Relaxed structures from a DFT study of the gas-phase reaction Ru(EtCp)(dmpd) + Si(NH2)4 → Ru(NHSi(NH2)3)(EtCp) + Hdmpd; second reactant: a molecular model of an amino group, surface modeled: silicon nitride, Hdmpd: 2,4-dimethyl-1,3-pentadiene, dmpd: 2,4-dimethylpentadienyl

They can include metastable forms and fragments. Learned potentials proposed many of the starting structures.

The products' complex (14 C, 28 H, 4 N, 1 Ru and 1 Si atoms, singlet), relaxed in ωB97X-D3(BJ):
48
pbc="F F F"
Ru 0.251 0.561 0.206
C 0.479 -1.537 2.597
H 1.009 -1.791 3.532
H -0.552 -1.283 2.86
C 1.225 -0.411 1.913
C 2.701 -0.729 1.721
H 3.142 -1.134 2.65
H 3.276 0.162 1.433
H 2.842 -1.476 0.927
C 0.94 0.965 2.175
H 1.775 1.667 2.283
C -0.349 1.572 2.02
C -1.442 0.821 1.511
H -2.31 1.406 1.185
H -1.675 -0.182 1.862
C -0.467 3.069 2.182
H -0.869 3.29 3.185
H -1.165 3.494 1.446
H 0.504 3.577 2.089
C -2.683 1.48 -2.151
H -2.471 0.923 -3.077
H -3.656 1.977 -2.279
H -2.767 0.747 -1.334
C -1.585 2.497 -1.848
H -1.869 3.11 -0.976
H -1.483 3.201 -2.693
C -0.244 1.872 -1.574
C 0.811 2.437 -0.782
H 0.776 3.41 -0.292
C 1.93 1.542 -0.792
H 2.889 1.714 -0.306
C 1.564 0.391 -1.548
H 2.171 -0.495 -1.731
C 0.225 0.615 -2.026
H -0.354 -0.111 -2.589
N -1.469 -3.8 -0.702
H -1.788 -3.93 0.245
H -1.472 -4.668 -1.214
Si -0.231 -2.627 -1.02
N -0.667 -1.288 -0.087
H 0.44 -2.434 1.965
H -1.673 -1.192 -0.054
N 1.435 -3.002 -0.689
H 1.717 -3.031 0.278
H 1.809 -3.805 -1.176
N -0.2 -2.647 -2.757
H 0.584 -2.291 -3.28
H -1.054 -2.633 -3.291
